Relaxed structures from a DFT study of interstitial H in amorphous Ga-Zn oxide (Ga:Zn = 1:1)

They can include metastable forms and reference structures, such as a clean host or a free molecule. Learned potentials proposed many of the starting structures, and made any amorphous part.

A periodic cell (Ga36HO90Zn36, charge -1), relaxed in HSE06:
163
Lattice="12.65 0 0 0 12.65 0 0 0 12.65" pbc="T T T"
O 7.884 7.204 0.048
O 5.391 3.466 0.122
O 7.189 10.037 0.168
O 10.201 9.201 0.339
O 5.589 0.484 0.448
Zn 10.676 0.146 0.455
Ga 6.526 8.351 0.57
O 11.144 6.465 0.684
Ga 3.914 12.344 0.74
Ga 9.238 3.142 0.836
Ga 3.948 4.28 0.933
Zn 7.076 11.904 0.922
Zn 9.548 7.482 1.038
O 4.249 10.539 0.964
O 10.642 1.954 1.13
Ga 6.128 2.128 1.12
O 2.603 3.005 1.123
Zn 2.529 9.488 1.199
O 1.18 5.935 1.27
Zn 11.67 9.878 1.29
O 0.893 10.617 1.271
O 7.88 2.105 1.623
O 9.566 4.494 1.994
Ga 12.1 5.593 1.979
O 11.28 11.793 2.033
O 3.996 5.667 2.103
O 0.563 1.165 2.335
O 3.342 0.36 2.365
O 6.123 8.333 2.363
Ga 0.43 11.975 2.448
Ga 2.301 1.852 2.522
Ga 11.675 2.29 2.563
O 12.497 3.902 2.624
Ga 2.348 6.415 2.568
O 2.349 8.256 2.678
O 5.295 2.505 2.751
O 6.455 12.007 2.843
O 9.122 7.305 2.934
Zn 5.49 6.612 3.007
Zn 5.228 10.181 3.024
Ga 8.633 5.449 3.201
O 11.603 9.232 3.157
Zn 5.061 0.606 3.342
O 6.775 5.169 3.266
Zn 8.531 1.817 3.47
O 8.75 10.152 3.461
O 11.946 6.536 3.582
Zn 10.407 10.99 3.561
Zn 7.662 8.601 3.83
Zn 0.81 9.259 3.773
Ga 10.656 7.814 3.915
Ga 6.077 3.623 4.046
O 9.084 0.124 4.128
O 10.676 2.218 4.149
O 0.931 11.254 4.053
O 2.208 2.512 4.208
O 1.992 5.612 4.2
O 3.676 10.324 4.184
Ga 7.675 11.456 4.244
Zn 0.908 3.929 4.279
Zn 3.295 8.529 4.603
O 6.416 10.016 4.609
O 7.458 2.728 4.794
O 9.434 5.323 4.797
O 4.572 7.03 4.76
O 4.388 0.777 5.165
O 4.614 3.83 5.171
Zn 0.434 6.471 5.217
Zn 10.607 3.925 5.341
O 1.47 8.265 5.323
O 11.118 11.593 5.301
Ga 10.517 0.751 5.362
Zn 3.547 5.456 5.385
O 7.464 7.504 5.382
Ga 3.542 2.379 5.46
Zn 3.43 11.587 5.55
O 12.447 4.45 5.736
O 10.619 8.371 5.687
Ga 0.322 11.822 5.703
O 12.436 1.01 6.071
Ga 5.868 7.14 6.133
O 7.329 12.002 6.079
Zn 8.28 5.908 6.215
Zn 5.739 0.388 6.507
Zn 6.213 10.088 6.469
H 9.575 3.482 6.599
Zn 10.813 10.127 6.645
O 1.953 12.305 6.592
Zn 7.977 2.724 6.712
O 9.526 1.126 6.903
O 6.468 5.596 6.968
O 2.615 2.523 7.097
O 0.17 10.461 7.129
O 4.761 11.333 7.05
Ga 1.211 1.259 7.236
O 3.11 5.636 7.243
O 12.52 6.828 7.183
Zn 0.943 8.561 7.156
Ga 10.753 7.363 7.254
O 5.057 8.278 7.329
O 6.394 1.865 7.498
Ga 8.504 12.317 7.459
Zn 0.025 4.86 7.589
O 9.611 6.048 7.571
O 9.544 10.906 7.793
O 7.118 9.754 8.111
Ga 3.012 4.086 8.246
Zn 3.461 7.316 8.212
Zn 10.135 2.221 8.505
O 10.448 8.657 8.518
Ga 1.09 11.265 8.59
O 2.085 8.582 8.671
O 0.588 0.474 8.841
O 11.415 3.787 8.845
Zn 5.975 5.347 8.763
Ga 4.462 11.182 8.836
O 8.576 3.398 8.853
O 1.332 4.212 8.895
Ga 8.774 9.492 8.864
O 7.865 0.111 9.14
Zn 9.813 4.95 9.082
Ga 6.018 8.543 9.06
Ga 6.401 1.215 9.21
O 4.543 4.109 9.221
O 2.734 11.56 9.317
O 5.031 0.108 9.608
O 4.971 6.958 9.559
O 10.508 0.942 9.863
O 7.691 8.1 9.856
O 4.971 9.814 9.936
O 0.376 10.343 10.035
Zn 11.3 9.447 10.135
Ga 0.076 3.745 10.154
Zn 3.268 0.512 10.315
Ga 12.195 0.741 10.42
O 7.079 5.263 10.426
Ga 1.436 8.618 10.448
Ga 7.822 3.562 10.531
O 9.477 10.315 10.467
Zn 9.186 12.379 10.485
O 6.347 2.455 10.557
O 9.884 6.187 10.633
O 3.213 2.344 10.772
Ga 4.694 3.369 10.931
Ga 8.129 6.692 10.931
O 2.413 7.081 10.933
O 12.341 7.994 10.945
O 0.325 2.249 11.138
Ga 4.183 6.718 11.204
O 12.644 5.09 11.355
Ga 11.467 6.491 11.521
O 9.081 3.375 11.748
Zn 4.259 9.709 11.711
O 2.298 9.612 11.837
O 12.11 12.27 11.848
O 3.666 5.024 11.863
Zn 1.12 11.232 11.912
Zn 1.656 5.745 12.057
O 2.552 0.061 12.197
Zn 1.935 2.047 12.186
Ga 8.923 10.227 12.241
O 4.981 7.94 12.311
O 8.89 12.097 12.502

A periodic cell (Ga36HO90Zn36, charge -1), relaxed in r2SCAN:
163
Lattice="12.65 0 0 0 12.65 0 0 0 12.65" pbc="T T T"
O 5.406 3.466 0.073
O 7.863 7.174 0.097
O 7.165 10.004 0.171
Zn 10.651 0.118 0.421
O 10.16 9.194 0.357
O 5.6 0.44 0.478
Ga 6.5 8.329 0.623
O 11.196 6.569 0.747
Ga 3.903 12.304 0.722
Ga 9.255 3.129 0.805
O 4.25 10.51 0.929
Ga 3.975 4.229 0.977
Zn 7.041 11.834 0.952
O 10.672 1.946 1.069
Ga 6.131 2.113 1.068
O 2.572 3.003 1.142
Zn 9.525 7.476 1.083
Zn 2.54 9.464 1.171
Zn 11.678 9.868 1.231
O 0.891 10.582 1.238
O 1.181 5.851 1.347
O 7.878 2.126 1.616
O 9.616 4.558 1.863
Ga 12.086 5.6 2.029
O 11.294 11.8 2.01
O 4.036 5.654 2.115
O 0.62 1.155 2.274
O 3.355 0.276 2.375
O 6.179 8.317 2.439
Ga 0.461 11.959 2.405
Ga 2.384 1.806 2.524
Ga 11.727 2.217 2.502
O 5.141 2.515 2.615
Ga 2.397 6.417 2.583
O 2.365 8.265 2.673
O 12.37 3.911 2.825
O 6.476 11.879 2.902
Zn 5.516 6.584 3.042
O 9.141 7.223 3.001
O 11.644 9.215 3.104
O 6.777 5.083 3.2
Ga 8.633 5.365 3.152
Zn 5.337 10.083 3.157
Zn 5.087 0.555 3.3
Zn 8.556 1.698 3.428
O 8.832 10.02 3.543
Zn 10.438 10.996 3.542
O 11.907 6.478 3.68
Zn 0.831 9.26 3.747
Ga 6.016 3.549 3.937
Ga 10.69 7.856 3.912
Zn 7.769 8.453 3.999
O 0.978 11.244 4.009
O 9.135 0.023 4.11
O 10.657 2.147 4.052
O 2.253 2.425 4.223
O 2.072 5.639 4.232
O 3.777 10.388 4.229
Zn 1.109 3.929 4.291
Ga 7.747 11.347 4.282
O 7.155 2.298 4.61
Zn 3.287 8.615 4.612
O 9.39 4.902 4.713
O 4.577 7.127 4.739
Zn 11.012 4.036 4.756
O 6.541 9.842 4.771
O 4.612 3.843 5.136
O 4.503 0.807 5.157
Zn 0.524 6.473 5.259
O 1.476 8.296 5.324
O 11.178 11.584 5.282
Ga 10.584 0.754 5.357
O 7.516 7.151 5.449
Ga 3.583 2.359 5.505
Zn 3.634 5.524 5.495
Zn 3.562 11.674 5.625
O 12.588 4.415 5.744
O 10.581 8.406 5.676
Ga 0.387 11.823 5.664
Zn 6.329 1.062 5.905
O 12.468 1.038 5.995
Ga 5.864 7.372 6.104
O 7.344 12.071 6.066
Zn 8.296 5.433 6.207
H 6.168 5.018 6.61
Zn 10.83 10.155 6.642
Zn 6.211 10.353 6.563
O 1.977 12.349 6.578
O 9.602 1.235 6.86
O 5.594 5.714 7.022
O 2.601 2.557 7.103
O 0.188 10.466 7.11
O 4.67 11.271 7.138
Ga 1.196 1.287 7.221
Zn 7.482 3.424 7.202
O 2.836 5.687 7.243
O 12.497 6.848 7.168
Ga 10.708 7.357 7.214
Zn 0.942 8.565 7.17
O 5.012 8.329 7.396
Ga 8.566 12.433 7.43
O 6.213 2.014 7.547
O 9.68 5.934 7.478
Zn 12.645 4.886 7.607
O 9.541 10.96 7.763
O 7.116 9.76 8.127
Ga 2.922 4.131 8.249
Zn 3.429 7.312 8.204
Zn 10.127 2.202 8.504
O 10.406 8.65 8.494
Ga 1.06 11.274 8.588
O 2.065 8.582 8.697
O 0.532 0.487 8.811
O 11.368 3.774 8.844
Ga 8.766 9.527 8.841
O 8.608 3.401 8.892
O 1.261 4.201 8.946
Zn 5.853 5.444 8.926
Ga 4.395 11.181 8.889
O 7.837 0.187 9.083
Zn 9.816 4.992 9.114
Ga 5.99 8.578 9.088
Ga 6.275 1.163 9.157
O 4.44 4.159 9.25
O 2.667 11.573 9.387
O 4.886 7.016 9.643
O 4.997 0.054 9.76
O 10.463 0.915 9.868
O 7.663 8.092 9.87
O 4.967 9.83 9.989
O 0.331 10.341 10.023
Zn 11.266 9.45 10.117
Ga 0.005 3.722 10.189
Zn 3.203 0.526 10.34
Ga 12.159 0.71 10.412
O 7.074 5.26 10.425
O 6.28 2.455 10.494
Ga 7.771 3.527 10.54
Ga 1.404 8.6 10.46
O 9.451 10.334 10.451
Zn 9.095 12.405 10.487
O 9.865 6.193 10.675
O 3.139 2.347 10.797
Ga 4.63 3.36 10.928
O 12.294 8.003 10.941
Ga 8.107 6.704 10.965
O 2.32 7.042 11.002
O 0.261 2.22 11.171
Ga 4.095 6.727 11.287
O 12.573 5.048 11.431
Ga 11.455 6.506 11.567
O 9.067 3.308 11.711
Zn 4.273 9.715 11.735
O 2.29 9.603 11.817
O 12.089 12.232 11.842
O 3.612 5.005 11.92
Zn 1.112 11.214 11.878
Zn 1.621 5.651 12.112
O 2.505 0.063 12.232
Zn 1.869 2.035 12.224
Ga 8.895 10.214 12.225
O 4.929 7.92 12.403
O 8.849 12.09 12.503

A periodic cell (Ga36HO90Zn36, charge -1), relaxed in HSE06:
163
Lattice="12.65 0 0 0 12.65 0 0 0 12.65" pbc="T T T"
O 5.396 3.46 0.068
O 7.861 7.185 0.087
O 7.176 10.003 0.179
Zn 10.658 0.122 0.422
O 10.162 9.191 0.357
O 5.6 0.444 0.481
Ga 6.501 8.334 0.624
O 11.188 6.539 0.737
Ga 3.906 12.309 0.721
Ga 9.244 3.124 0.812
O 4.242 10.519 0.91
Zn 7.04 11.834 0.946
Ga 3.972 4.226 0.974
O 10.665 1.947 1.083
Ga 6.129 2.117 1.064
O 2.572 3 1.138
Zn 9.526 7.467 1.076
Zn 2.539 9.479 1.177
Zn 11.669 9.869 1.249
O 0.888 10.591 1.244
O 1.189 5.857 1.348
O 7.872 2.11 1.61
O 9.571 4.553 1.866
Ga 12.102 5.613 2.028
O 11.292 11.797 2.014
O 4.034 5.651 2.11
O 0.613 1.154 2.281
O 3.36 0.292 2.365
O 6.178 8.315 2.436
Ga 0.452 11.96 2.409
Ga 2.376 1.807 2.518
Ga 11.726 2.222 2.504
O 5.147 2.53 2.607
Ga 2.403 6.421 2.581
O 2.36 8.263 2.669
O 12.36 3.919 2.814
O 6.482 11.888 2.905
Zn 5.513 6.583 3.043
O 9.146 7.23 2.998
O 11.64 9.216 3.112
O 6.777 5.086 3.224
Ga 8.629 5.377 3.162
Zn 5.351 10.088 3.177
Zn 5.089 0.572 3.294
Zn 8.539 1.681 3.422
O 8.835 10.03 3.559
Zn 10.44 11.004 3.555
O 11.919 6.497 3.667
Zn 0.828 9.264 3.749
Ga 6.013 3.55 3.941
Ga 10.687 7.856 3.913
Zn 7.772 8.465 4.007
O 0.962 11.248 4.011
O 9.141 0.027 4.121
O 10.675 2.142 4.059
O 2.254 2.439 4.209
O 2.075 5.645 4.226
O 3.778 10.378 4.228
Zn 1.105 3.941 4.278
Ga 7.749 11.355 4.285
O 7.138 2.284 4.594
Zn 3.281 8.608 4.61
Zn 11.01 4.03 4.744
O 9.417 4.946 4.71
O 4.576 7.126 4.744
O 6.551 9.861 4.777
O 4.606 3.835 5.134
O 4.501 0.813 5.151
Zn 0.522 6.478 5.253
O 1.473 8.3 5.325
O 11.181 11.592 5.293
Ga 10.591 0.759 5.366
O 7.505 7.165 5.448
Ga 3.573 2.355 5.494
Zn 3.635 5.52 5.494
Zn 3.57 11.672 5.623
O 12.586 4.423 5.731
O 10.581 8.407 5.673
Ga 0.387 11.827 5.67
Zn 6.321 1.064 5.911
O 12.471 1.034 6.01
Ga 5.858 7.359 6.109
O 7.352 12.081 6.069
Zn 8.298 5.445 6.202
H 6.161 5.015 6.615
Zn 10.828 10.162 6.648
Zn 6.232 10.365 6.573
O 1.98 12.352 6.559
O 9.612 1.23 6.868
O 5.596 5.709 7.022
O 2.601 2.549 7.095
O 0.193 10.474 7.117
O 4.668 11.249 7.134
Ga 1.207 1.273 7.223
Zn 7.491 3.415 7.205
O 2.848 5.679 7.246
O 12.486 6.849 7.161
Ga 10.703 7.362 7.207
Zn 0.934 8.565 7.171
O 5.023 8.313 7.407
Ga 8.57 12.438 7.433
O 9.669 5.955 7.488
O 6.222 2.002 7.556
Zn 12.638 4.885 7.595
O 9.531 10.959 7.764
O 7.119 9.755 8.135
Ga 2.921 4.123 8.242
Zn 3.433 7.308 8.217
Zn 10.127 2.2 8.52
O 10.404 8.657 8.483
Ga 1.05 11.27 8.602
O 2.05 8.56 8.703
O 0.54 0.481 8.812
O 11.368 3.783 8.841
Ga 8.765 9.526 8.843
O 8.613 3.394 8.909
O 1.257 4.186 8.923
Zn 5.84 5.441 8.931
Ga 4.393 11.174 8.88
O 7.844 0.188 9.086
Zn 9.807 4.992 9.107
Ga 5.991 8.578 9.091
Ga 6.284 1.159 9.163
O 4.426 4.159 9.257
O 2.668 11.571 9.369
O 5.004 0.045 9.742
O 4.888 7.015 9.656
O 10.475 0.903 9.867
O 7.662 8.082 9.862
O 4.963 9.828 9.982
O 0.326 10.335 10.027
Zn 11.266 9.434 10.111
Ga 0.009 3.729 10.174
Zn 3.223 0.513 10.344
Ga 12.167 0.717 10.411
O 7.078 5.257 10.424
O 6.276 2.457 10.489
Ga 7.767 3.527 10.544
Ga 1.398 8.593 10.465
O 9.448 10.319 10.454
Zn 9.105 12.392 10.481
O 9.86 6.187 10.678
O 3.148 2.338 10.792
Ga 4.629 3.355 10.925
O 12.292 7.989 10.938
Ga 8.104 6.702 10.962
O 2.329 7.051 11.019
O 0.267 2.231 11.153
Ga 4.099 6.726 11.295
O 12.584 5.054 11.409
Ga 11.451 6.494 11.561
O 9.043 3.293 11.725
Zn 4.258 9.704 11.726
O 2.278 9.599 11.817
O 12.103 12.25 11.842
O 3.616 5.009 11.925
Zn 1.116 11.216 11.887
Zn 1.622 5.657 12.111
O 2.517 0.065 12.227
Zn 1.876 2.034 12.211
Ga 8.9 10.21 12.229
O 4.936 7.921 12.401
O 8.861 12.08 12.498

A periodic cell (Ga36HO90Zn36, charge -1), relaxed in r2SCAN:
163
Lattice="12.65 0 0 0 12.65 0 0 0 12.65" pbc="T T T"
O 5.392 3.462 0.058
O 7.877 7.215 0.095
O 7.167 10.014 0.166
Zn 10.65 0.166 0.4
O 5.566 0.436 0.444
O 10.161 9.163 0.376
Ga 6.506 8.34 0.627
O 11.247 6.574 0.712
Ga 3.865 12.317 0.724
Ga 9.22 3.184 0.799
O 4.243 10.527 0.944
Zn 7.032 11.849 0.917
Ga 6.103 2.099 1.04
Ga 3.966 4.226 0.981
O 10.599 1.964 1.13
O 2.568 2.995 1.108
Zn 9.535 7.372 1.101
Zn 2.536 9.45 1.164
Zn 11.679 9.869 1.228
O 0.903 10.606 1.216
O 1.251 5.914 1.311
O 7.847 2.128 1.574
O 9.467 4.707 1.732
Ga 12.167 5.647 1.999
O 11.294 11.813 1.965
O 4.079 5.6 2.184
O 0.569 1.184 2.308
O 3.313 0.32 2.367
O 6.181 8.303 2.441
Ga 0.453 11.979 2.385
Ga 2.322 1.853 2.528
Ga 11.684 2.285 2.531
O 5.131 2.517 2.597
Ga 2.437 6.403 2.6
O 12.445 3.932 2.661
O 2.453 8.251 2.683
O 6.485 11.929 2.871
O 9.211 7.246 3.038
Zn 5.618 6.537 3.068
O 11.736 9.303 3.123
Zn 5.316 10.111 3.105
Zn 5.053 0.551 3.282
Zn 8.54 1.621 3.311
O 6.887 5.078 3.33
Ga 8.864 5.307 3.355
O 8.87 10.048 3.544
Zn 10.454 11.054 3.521
O 11.973 6.577 3.613
Zn 0.956 9.301 3.748
Ga 6.015 3.554 3.886
Ga 10.744 7.952 3.876
Zn 7.759 8.49 3.906
O 1.027 11.29 3.984
O 9.138 0.036 4.117
O 10.593 2.234 4.071
O 2.231 2.527 4.216
O 2.003 5.59 4.228
O 3.768 10.339 4.213
Zn 0.883 3.903 4.328
Ga 7.744 11.362 4.269
O 7.177 2.3 4.562
Zn 3.437 8.537 4.662
O 6.548 9.897 4.697
O 4.678 6.982 4.814
Zn 10.485 4.166 4.91
O 4.507 0.795 5.151
O 4.67 3.807 5.162
Zn 0.5 6.526 5.21
O 1.579 8.295 5.311
O 11.215 11.644 5.251
Ga 10.608 0.815 5.359
H 8.274 3.156 5.436
Zn 3.58 5.428 5.38
O 7.575 7.237 5.382
Ga 3.575 2.352 5.477
Zn 3.569 11.644 5.603
Ga 0.421 11.869 5.628
O 12.264 4.444 5.654
O 10.669 8.441 5.671
Zn 6.351 1.08 5.89
O 12.508 1.093 5.947
Zn 8.498 5.688 6.012
O 8.74 3.694 6.127
O 7.314 12.069 6.072
Ga 5.983 6.99 6.207
Zn 6.222 10.225 6.52
Zn 10.862 10.207 6.58
O 2.003 12.382 6.552
O 9.659 1.134 6.9
O 2.618 2.563 7.086
O 12.591 6.854 7.138
Zn 1.029 8.601 7.133
O 0.216 10.484 7.075
O 4.591 11.006 7.092
Ga 1.207 1.306 7.21
O 6.562 5.456 7.17
O 3.13 5.653 7.23
Ga 10.822 7.414 7.218
Zn 7.23 3.583 7.415
O 9.827 5.933 7.37
O 5.166 8.098 7.396
Ga 8.569 12.377 7.417
O 6.124 2.044 7.523
Zn 12.512 4.831 7.505
O 9.545 10.898 7.732
Ga 2.947 4.118 8.238
Zn 3.476 7.311 8.228
O 7.108 9.802 8.154
Zn 10.002 2.253 8.473
O 10.414 8.602 8.545
Ga 1.053 11.294 8.571
O 2.117 8.586 8.683
O 0.518 0.498 8.78
O 11.317 3.787 8.825
O 1.227 4.211 8.802
Ga 8.774 9.502 8.839
Ga 4.38 11.135 8.85
O 8.525 3.54 8.91
Zn 5.875 5.482 8.956
O 7.848 0.215 9.055
Ga 6.277 1.168 9.128
Zn 9.805 5.059 9.07
Ga 6.02 8.559 9.089
O 4.456 4.188 9.26
O 2.666 11.579 9.359
O 4.992 0.037 9.659
O 4.913 7.013 9.687
O 10.427 0.966 9.841
O 7.691 8.058 9.837
O 4.956 9.801 9.975
O 0.341 10.348 10.004
Ga 0.013 3.754 10.112
Zn 11.271 9.472 10.127
Zn 3.224 0.522 10.312
Ga 12.127 0.757 10.369
Ga 1.425 8.613 10.442
O 9.449 10.337 10.45
O 6.278 2.448 10.474
Zn 9.094 12.424 10.485
Ga 7.75 3.558 10.598
O 7.018 5.266 10.568
O 3.143 2.354 10.745
O 9.862 6.183 10.669
Ga 4.637 3.364 10.919
O 12.314 8.017 10.917
Ga 8.105 6.702 10.988
O 2.342 7.055 10.973
O 0.273 2.258 11.104
Ga 4.108 6.735 11.315
O 12.604 5.077 11.355
Ga 11.472 6.52 11.533
O 9.076 3.187 11.687
Zn 4.276 9.724 11.735
O 2.294 9.619 11.809
O 12.078 12.278 11.803
O 3.609 5.019 11.938
Zn 1.096 11.233 11.861
Zn 1.632 5.666 12.082
O 2.5 0.077 12.199
Zn 1.868 2.053 12.177
Ga 8.915 10.206 12.24
O 4.92 7.938 12.433
O 8.853 12.09 12.492

A periodic cell (Ga36HO90Zn36, charge -1), relaxed in HSE06:
163
Lattice="12.65 0 0 0 12.65 0 0 0 12.65" pbc="T T T"
O 5.382 3.457 0.054
O 7.875 7.223 0.088
O 7.178 10.012 0.173
Zn 10.655 0.167 0.403
O 10.163 9.167 0.372
O 5.57 0.442 0.45
Ga 6.508 8.343 0.63
O 11.237 6.55 0.703
Ga 3.87 12.324 0.72
Ga 9.216 3.178 0.803
O 4.237 10.538 0.921
Zn 7.03 11.847 0.913
Ga 6.106 2.105 1.036
Ga 3.962 4.226 0.975
O 10.596 1.965 1.138
O 2.569 2.993 1.107
Zn 9.535 7.377 1.096
Zn 2.54 9.467 1.168
Zn 11.673 9.871 1.243
O 0.902 10.614 1.219
O 1.245 5.916 1.316
O 7.845 2.123 1.575
O 9.444 4.697 1.736
Ga 12.165 5.651 1.998
O 11.294 11.81 1.968
O 4.069 5.602 2.173
O 0.565 1.181 2.313
O 3.316 0.331 2.356
O 6.183 8.301 2.441
Ga 0.448 11.979 2.389
Ga 2.315 1.852 2.522
Ga 11.683 2.287 2.531
O 5.141 2.519 2.591
Ga 2.433 6.406 2.596
O 12.434 3.935 2.655
O 2.443 8.249 2.678
O 6.488 11.929 2.875
O 9.215 7.252 3.033
Zn 5.608 6.536 3.071
O 11.73 9.298 3.127
Zn 5.336 10.11 3.131
Zn 5.053 0.56 3.274
Zn 8.534 1.625 3.321
O 6.877 5.076 3.333
Ga 8.852 5.314 3.348
Zn 10.455 11.06 3.53
O 11.969 6.582 3.607
O 8.874 10.054 3.558
Zn 0.951 9.302 3.748
Ga 6.01 3.554 3.885
Ga 10.741 7.95 3.878
Zn 7.763 8.496 3.915
O 1.013 11.291 3.985
O 9.142 0.04 4.121
O 10.607 2.227 4.076
O 2.229 2.528 4.205
O 2.005 5.597 4.223
O 3.776 10.329 4.216
Zn 0.885 3.914 4.312
Ga 7.75 11.369 4.27
O 7.171 2.306 4.563
Zn 3.423 8.53 4.662
O 6.564 9.909 4.709
O 4.674 6.98 4.822
Zn 10.491 4.164 4.914
O 4.508 0.8 5.144
O 4.658 3.798 5.151
Zn 0.496 6.528 5.206
O 1.57 8.297 5.313
O 11.216 11.649 5.258
Ga 10.615 0.816 5.364
H 8.265 3.164 5.431
Zn 3.579 5.426 5.381
O 7.558 7.232 5.379
Ga 3.567 2.346 5.467
O 12.275 4.45 5.65
Zn 3.579 11.642 5.604
Ga 0.42 11.87 5.631
O 10.665 8.441 5.669
Zn 6.345 1.086 5.895
O 12.511 1.086 5.959
Zn 8.486 5.693 6.025
O 8.731 3.694 6.12
O 7.326 12.082 6.073
Ga 5.978 6.985 6.213
Zn 6.243 10.252 6.531
O 2.005 12.382 6.536
Zn 10.861 10.211 6.586
O 9.671 1.131 6.905
O 2.618 2.553 7.08
O 12.577 6.858 7.134
Zn 1.018 8.6 7.136
O 0.22 10.491 7.082
O 4.599 11.005 7.092
Ga 1.216 1.291 7.209
O 6.555 5.452 7.175
O 3.136 5.643 7.233
Ga 10.814 7.416 7.211
Zn 7.239 3.579 7.418
O 9.822 5.941 7.371
O 5.168 8.08 7.411
Ga 8.576 12.383 7.418
O 6.136 2.038 7.533
Zn 12.516 4.837 7.501
O 9.537 10.898 7.733
Ga 2.951 4.108 8.232
Zn 3.477 7.302 8.242
O 7.114 9.788 8.156
Zn 10.009 2.252 8.482
O 10.408 8.607 8.532
Ga 1.044 11.291 8.583
O 2.101 8.563 8.689
O 0.522 0.494 8.78
O 11.324 3.795 8.823
O 1.233 4.202 8.791
Ga 8.773 9.502 8.841
Ga 4.379 11.132 8.845
O 8.529 3.537 8.916
Zn 5.864 5.486 8.963
O 7.853 0.214 9.054
Ga 6.284 1.164 9.133
Zn 9.806 5.058 9.067
Ga 6.02 8.558 9.09
O 4.451 4.184 9.262
O 2.667 11.582 9.339
O 5 0.03 9.649
O 4.911 7.014 9.702
O 10.437 0.963 9.844
O 7.688 8.054 9.835
O 4.955 9.801 9.966
O 0.337 10.344 10.006
Ga 0.021 3.761 10.101
Zn 11.271 9.455 10.118
Zn 3.242 0.513 10.315
Ga 12.134 0.765 10.369
Ga 1.42 8.607 10.447
O 6.28 2.45 10.47
O 9.447 10.326 10.451
Zn 9.102 12.414 10.478
Ga 7.749 3.559 10.598
O 7.027 5.265 10.563
O 3.154 2.348 10.742
O 9.859 6.185 10.667
Ga 4.638 3.36 10.915
O 12.312 8.006 10.915
Ga 8.104 6.703 10.986
O 2.348 7.065 10.994
O 0.282 2.266 11.087
O 12.612 5.083 11.338
Ga 4.109 6.736 11.326
Ga 11.468 6.511 11.528
O 9.058 3.186 11.697
Zn 4.264 9.715 11.724
O 2.285 9.617 11.806
O 12.091 12.295 11.802
O 3.611 5.023 11.94
Zn 1.101 11.237 11.867
Zn 1.63 5.674 12.086
O 2.513 0.08 12.192
Zn 1.877 2.052 12.167
Ga 8.918 10.205 12.239
O 4.927 7.941 12.433
O 8.862 12.082 12.486
